Relaxed structures: Pm-3n V3Sb(100) on Fm-3m La(100)

5 cells of V3Sb(100) on 8 of La(100), with [02-1] along [001]; the film is strained by −4.1% and −4.1% in the plane and +2.2% along its normal. The learned potential PET-MAD placed the film on the substrate, for up to three pairs of terminations. DFT then relaxed up to 6 Å on each side of the interface, with the rest of the substrate held and the rest of the film rigid, and the same atoms of each slab alone.

The interface (40 La, 25 Sb and 75 V atoms), relaxed in r2SCAN+rVV10:
140
Lattice="7.4313 7.4313 0 -7.4313 7.4313 0 0 0 38.4" pbc="T T F"
La 0.005 3.695 7.616
La -3.711 7.411 7.616
La 0.005 7.411 7.616
La 3.72 7.411 7.616
La -3.711 11.127 7.616
La 0.005 11.127 7.616
La 3.72 11.127 7.616
La 0.005 14.842 7.616
La -1.851 5.562 9.964
La 1.865 5.562 9.964
La -5.566 9.277 9.964
La -1.851 9.277 9.964
La 1.865 9.277 9.964
La 5.58 9.277 9.964
La -1.851 12.993 9.964
La 1.865 12.993 9.964
La 0 0 12.682
La -3.716 3.716 12.682
La 0 3.716 12.682
La 3.716 3.716 12.682
La -3.716 7.431 12.682
La 0 7.431 12.682
La 3.716 7.431 12.682
La 0 11.147 12.682
La -1.866 1.937 15.059
La 1.846 12.962 15.137
La 5.549 5.549 15.204
La -5.585 9.209 15.176
La 1.99 5.363 15.492
La -1.972 5.832 15.625
La 1.662 9.217 15.595
La -1.777 9.437 15.589
La -3.133 3.255 17.891
La 6.678 7.461 17.877
La 3.455 7.193 17.967
La 0.188 3.501 18.072
La -2.914 11.431 18.119
La 1.077 11.834 18.118
La -0.262 7.252 18.234
La -4.117 7.916 18.206
V 1.874 4.327 19.827
V -2.541 5.634 19.78
V -6.802 7.225 19.839
V 2.168 9.146 19.784
V -0.952 10.095 19.784
Sb -0.74 12.568 20.759
Sb 2.218 6.67 20.934
Sb -2.212 8.056 20.882
Sb 0.797 2.154 20.983
V 5.58 9.095 20.979
Sb 3.711 11.036 21.013
V -1.077 4.03 21.116
V -5.498 5.606 21.117
V -0.399 6.08 21.132
V 4.896 7.064 21.084
V -4.004 10.049 21.072
V 4.069 4.765 21.154
V 0.373 8.501 21.244
V 1.089 10.682 21.243
V -4.791 7.685 21.265
V -1.477 10.334 22.248
V 1.538 4.398 22.285
V -2.922 5.845 22.287
V 2.987 8.833 22.289
V 0.026 14.753 22.292
V -0.278 2.483 23.542
V 3.326 6.247 23.522
V -1.141 7.72 23.538
V -3.243 8.43 23.535
V 0.336 12.205 23.519
V -1.754 12.905 23.486
V -2.611 3.277 23.551
Sb -0.696 5.101 23.613
Sb -5.165 6.58 23.636
V 1.206 6.955 23.557
Sb 5.231 8.098 23.578
V -5.577 9.212 23.56
Sb 0.755 9.576 23.646
Sb -3.68 11.056 23.593
V 2.677 11.398 23.571
V 1.536 4.363 24.822
V -2.921 5.843 24.823
V 3.002 8.831 24.821
V -1.472 10.322 24.832
V 0.029 14.777 24.81
Sb 0.776 2.139 26.085
V -1.071 4.03 26.084
V 4.108 4.709 26.085
V -0.351 6.195 26.085
Sb 2.263 6.598 26.085
V 4.874 7.002 26.084
V -4.81 7.681 26.085
Sb -2.196 8.085 26.085
V 0.415 8.488 26.084
V 5.594 9.168 26.085
V -4.043 9.975 26.084
V 1.135 10.654 26.085
Sb 3.749 11.057 26.085
Sb -0.71 12.543 26.085
V 1.902 12.947 26.084
V 1.519 4.37 27.332
V -2.94 5.856 27.332
V 3.005 8.828 27.332
V -1.454 10.315 27.332
V 0.033 14.773 27.332
Sb -0.711 5.111 28.492
Sb -5.17 6.598 28.492
Sb 5.234 8.084 28.492
Sb 0.775 9.57 28.492
Sb -3.684 11.056 28.492
V -0.289 2.495 28.646
V -2.618 3.269 28.649
V 3.327 6.242 28.649
V 1.197 6.954 28.646
V -1.132 7.728 28.649
V -3.262 8.44 28.646
V -5.59 9.214 28.649
V 2.683 11.412 28.646
V 0.355 12.187 28.649
V -1.776 12.899 28.646
V 1.519 4.368 29.87
V -2.94 5.855 29.87
V 3.005 8.827 29.87
V -1.454 10.313 29.87
V 0.032 14.772 29.87
V -1.033 4.149 30.936
V 4.066 4.588 30.94
V -5.492 5.635 30.936
V -0.392 6.074 30.94
V 4.912 7.122 30.936
V -4.851 7.56 30.94
V 0.453 8.608 30.936
V 5.553 9.046 30.94
V -4.006 10.094 30.936
V 1.094 10.533 30.94
Sb 0.774 2.14 31.316
Sb 2.26 6.599 31.316
Sb -2.199 8.085 31.316
Sb 3.746 11.058 31.316
Sb -0.713 12.544 31.316

The strained slab of Pm-3n V3Sb(100) alone (25 Sb and 75 V atoms), relaxed in r2SCAN+rVV10:
100
Lattice="7.4313 7.4313 0 -7.4313 7.4313 0 0 0 25.6" pbc="T T F"
V 2.071 9.239 7.017
V -0.529 10.058 7.013
V 1.383 4.496 7.103
V -2.909 5.924 7.08
V -7.368 7.412 7.104
Sb 2.315 6.743 7.985
Sb -2.23 8.235 8.029
Sb 3.761 11.068 8.025
Sb -0.775 12.556 7.981
Sb 0.778 2.219 8.144
V -5.489 5.697 8.186
V -0.401 6.177 8.204
V -1.063 4.158 8.274
V 4.961 7.127 8.348
V -4.839 7.696 8.266
V 5.597 9.145 8.31
V -4.051 10.166 8.306
V 4.004 4.744 8.354
V 0.375 8.48 8.447
V 1.158 10.826 8.447
V 1.506 4.484 9.417
V -2.957 5.938 9.372
V 3.035 8.895 9.419
V -1.498 10.404 9.427
V 0.027 14.814 9.414
V 1.835 1.868 10.713
V -0.303 2.573 10.712
V -2.638 3.36 10.698
V 3.298 6.329 10.666
V 1.191 7.023 10.713
V -1.154 7.82 10.712
V -3.261 8.513 10.696
V 2.687 11.483 10.71
V 0.337 12.278 10.71
V -1.765 12.976 10.664
Sb -0.731 5.201 10.761
Sb -5.171 6.671 10.766
Sb 5.239 8.162 10.806
Sb 0.768 9.651 10.806
Sb -3.706 11.142 10.812
V 1.489 4.455 12
V -2.948 5.934 12.003
V -7.392 7.417 12.001
V 3 8.908 12.008
V -1.466 10.392 12.007
Sb 0.767 2.219 13.255
Sb -3.692 3.705 13.255
V -1.08 4.109 13.255
V 4.098 4.788 13.256
V -5.539 5.596 13.255
V -0.36 6.275 13.256
Sb 2.253 6.678 13.255
V 4.865 7.082 13.255
V -4.819 7.761 13.256
Sb -2.206 8.164 13.255
V 0.406 8.568 13.255
V 5.585 9.247 13.256
V -4.053 10.054 13.255
V 1.126 10.733 13.256
Sb -0.719 12.623 13.255
V 1.51 4.449 14.503
V -2.949 5.935 14.503
V -7.408 7.422 14.503
V 2.996 8.908 14.503
V -1.463 10.394 14.503
Sb -0.721 5.191 15.662
Sb -5.179 6.677 15.662
Sb 5.224 8.164 15.662
Sb 0.766 9.65 15.662
Sb -3.693 11.136 15.662
V 1.832 1.863 15.82
V -0.299 2.575 15.817
V -2.627 3.349 15.82
V 3.318 6.322 15.82
V 1.188 7.033 15.817
V -1.141 7.808 15.82
V -3.271 8.52 15.817
V 2.674 11.492 15.817
V 0.345 12.267 15.82
V -1.785 12.978 15.817
V 1.509 4.448 17.041
V -2.949 5.934 17.041
V -7.408 7.421 17.041
V 2.996 8.907 17.041
V -1.463 10.393 17.041
V -1.043 4.229 18.107
V 4.057 4.668 18.11
V -5.502 5.715 18.107
V -0.402 6.154 18.11
V 4.902 7.201 18.107
V -4.861 7.64 18.11
V 0.443 8.687 18.107
V 5.543 9.126 18.11
V -4.015 10.174 18.107
V 1.084 10.613 18.11
Sb 0.764 2.22 18.487
Sb -3.695 3.706 18.487
Sb 2.25 6.678 18.487
Sb -2.208 8.165 18.487
Sb -0.722 12.624 18.487

The interface (40 La, 25 Sb and 75 V atoms), relaxed in r2SCAN+rVV10:
140
Lattice="7.4313 7.4313 0 -7.4313 7.4313 0 0 0 38.4" pbc="T T F"
La 0.005 3.695 7.257
La -3.711 7.411 7.257
La 0.005 7.411 7.257
La 3.72 7.411 7.257
La -3.711 11.127 7.257
La 0.005 11.127 7.257
La 3.72 11.127 7.257
La 0.005 14.842 7.257
La -1.851 5.562 9.605
La 1.865 5.562 9.605
La -5.566 9.277 9.605
La -1.851 9.277 9.605
La 1.865 9.277 9.605
La 5.58 9.277 9.605
La -1.851 12.993 9.605
La 1.865 12.993 9.605
La 0 0 12.323
La -3.716 3.716 12.323
La 0 3.716 12.323
La 3.716 3.716 12.323
La -3.716 7.431 12.323
La 0 7.431 12.323
La 3.716 7.431 12.323
La 0 11.147 12.323
La -1.626 2.041 14.886
La -1.977 5.597 14.925
La 1.56 5.566 14.891
La 5.572 5.636 14.881
La 1.693 13.1 14.872
La 2.004 9.166 14.995
La -1.794 9.308 14.97
La -5.611 9.217 15.285
La 3.496 6.292 17.457
La 3.669 10.604 17.484
La 0.357 11.839 17.498
La 0.105 7.944 17.59
La 0.074 4.265 18.06
La -4.047 6.788 18.065
La 6.419 7.914 18.077
La -2.996 10.453 18.158
Sb 3.862 8.422 20.12
Sb -2.051 5.436 20.206
Sb -0.543 9.92 20.205
Sb 2.389 3.999 20.312
Sb -6.478 6.888 20.289
V 0.503 2.112 20.508
V -1.619 2.793 20.511
V 4.32 5.811 20.531
V 1.928 6.607 20.49
V -2.466 8.086 20.532
V -4.593 8.784 20.513
V 3.497 11.051 20.541
V 1.396 11.719 20.507
V -1.039 12.549 20.486
V -0.173 7.261 20.556
V 1.672 9.155 21.511
V 0.154 4.702 21.582
V -4.253 6.187 21.588
V 6.114 7.681 21.561
V -2.788 10.651 21.587
V 3.559 7.371 22.833
V 4.243 9.472 22.848
V -0.221 10.963 22.843
Sb -0.565 2.475 22.947
V 2.056 2.895 22.891
V -2.402 4.391 22.865
V 2.76 5.026 22.884
Sb 5.388 5.45 22.95
V -1.692 6.502 22.872
V -6.159 7.997 22.88
V -0.909 8.841 22.868
Sb 2.402 11.38 22.949
V 0.579 13.297 22.872
Sb 0.937 6.938 22.952
Sb -3.536 8.417 22.955
V 0.183 4.705 24.141
V -4.284 6.183 24.14
V 6.126 7.679 24.136
V 1.664 9.164 24.148
V -2.796 10.652 24.138
V 0.521 2.112 25.413
V -1.646 2.836 25.416
Sb 2.408 3.96 25.414
Sb -2.051 5.447 25.414
V 4.299 5.808 25.416
V 2.007 6.571 25.413
Sb -6.51 6.933 25.414
V -0.159 7.294 25.416
V -2.451 8.057 25.413
Sb 3.894 8.419 25.414
V -4.618 8.781 25.416
Sb -0.565 9.905 25.414
V 3.494 11.029 25.413
V 1.327 11.753 25.416
V -0.965 12.515 25.413
V 0.18 4.705 26.637
V -4.279 6.191 26.637
V 6.125 7.677 26.637
V 1.666 9.164 26.637
V -2.793 10.65 26.637
Sb -0.563 2.476 27.867
V 2.052 2.889 27.92
V -2.407 4.375 27.92
V 2.766 5.035 27.921
Sb 5.382 5.448 27.867
V -1.693 6.521 27.921
Sb 0.924 6.934 27.867
V 3.538 7.347 27.92
V -6.151 8.008 27.921
Sb -3.535 8.421 27.867
V -0.921 8.834 27.92
V 4.252 9.494 27.921
V -0.207 10.98 27.921
Sb 2.41 11.393 27.867
V 0.565 13.292 27.92
V 0.18 4.706 29.204
V -4.279 6.192 29.204
V 6.125 7.678 29.204
V 1.666 9.165 29.204
V -2.793 10.651 29.204
V 0.427 2.143 30.366
V -1.551 2.803 30.372
V 4.394 5.776 30.372
V 1.913 6.602 30.366
V -0.064 7.262 30.372
V -2.546 8.088 30.366
V -4.523 8.748 30.372
V 3.4 11.061 30.366
V 1.422 11.721 30.372
V -1.059 12.547 30.366
Sb 2.407 3.96 30.499
Sb -2.051 5.446 30.499
Sb -6.51 6.932 30.499
Sb 3.894 8.418 30.499
Sb -0.565 9.905 30.499
V 0.178 4.708 31.509
V -4.281 6.194 31.509
V 6.123 7.681 31.509
V 1.664 9.167 31.509
V -2.795 10.653 31.509

The strained slab of Pm-3n V3Sb(100) alone (25 Sb and 75 V atoms), relaxed in r2SCAN+rVV10:
100
Lattice="7.4313 7.4313 0 -7.4313 7.4313 0 0 0 25.6" pbc="T T F"
Sb 2.338 4.035 7.028
Sb -2.137 5.529 7.034
Sb -6.549 7.001 7.033
Sb 3.794 8.499 7.032
Sb -0.618 9.971 7.034
V -1.707 2.901 7.55
V 1.771 6.698 7.492
V -0.109 7.325 7.512
V -2.646 8.175 7.513
V -4.526 8.803 7.492
V 3.264 11.155 7.505
V 1.411 11.777 7.505
V -1.049 12.599 7.548
V 0.447 2.193 7.56
V 4.231 5.875 7.56
V 0.089 4.74 8.505
V 6.054 7.75 8.461
V -2.844 10.76 8.506
V -4.342 6.277 8.571
V 1.587 9.224 8.571
V 1.984 2.979 9.778
V -2.468 4.465 9.787
V 2.692 5.09 9.779
V -1.781 6.571 9.786
V 3.466 7.438 9.781
V -6.221 8.062 9.783
V -0.974 8.929 9.785
V 4.17 9.547 9.781
V -0.287 11.035 9.788
V 0.506 13.385 9.78
Sb -0.641 2.533 9.936
Sb 5.317 5.536 9.936
Sb 0.842 6.986 9.957
Sb -3.597 8.514 9.957
Sb 2.338 11.466 9.966
V 0.1 4.758 11.114
V -4.345 6.272 11.117
V 6.054 7.75 11.113
V 1.59 9.228 11.117
V -2.855 10.742 11.114
V 0.451 2.186 12.375
V -1.716 2.91 12.377
Sb 2.337 4.035 12.375
Sb -2.121 5.521 12.375
V 4.229 5.882 12.377
V 1.937 6.644 12.375
Sb -6.58 7.007 12.375
V -0.23 7.368 12.377
V -2.522 8.131 12.375
Sb 3.824 8.493 12.375
V -4.689 8.855 12.377
Sb -0.635 9.979 12.375
V 3.423 11.103 12.375
V 1.256 11.827 12.377
V -1.036 12.589 12.375
V 0.109 4.779 13.599
V -4.349 6.265 13.599
V 6.054 7.751 13.599
V 1.596 9.238 13.599
V -2.863 10.724 13.599
Sb -0.633 2.55 14.829
Sb 5.312 5.522 14.829
Sb 0.853 7.008 14.829
Sb -3.606 8.495 14.829
Sb 2.339 11.467 14.829
V 1.981 2.963 14.882
V -2.478 4.449 14.882
V 2.696 5.109 14.883
V -1.763 6.595 14.883
V 3.467 7.421 14.882
V -6.222 8.082 14.883
V -0.991 8.908 14.882
V 4.182 9.568 14.883
V -0.277 11.054 14.883
V 0.495 13.366 14.882
V 0.109 4.78 16.166
V -4.349 6.266 16.166
V 6.054 7.752 16.166
V 1.596 9.239 16.166
V -2.863 10.725 16.166
V 0.356 2.217 17.328
V -1.621 2.877 17.334
V 4.324 5.85 17.334
V 1.843 6.676 17.328
V -0.135 7.336 17.334
V -2.616 8.162 17.328
V -4.594 8.822 17.334
V 3.329 11.135 17.328
V 1.351 11.795 17.334
V -1.13 12.621 17.328
Sb 2.337 4.034 17.461
Sb -2.122 5.52 17.461
Sb -6.581 7.006 17.461
Sb 3.823 8.492 17.461
Sb -0.636 9.979 17.461
V 0.107 4.782 18.47
V -4.351 6.268 18.47
V 6.052 7.755 18.47
V 1.594 9.241 18.47
V -2.865 10.727 18.47
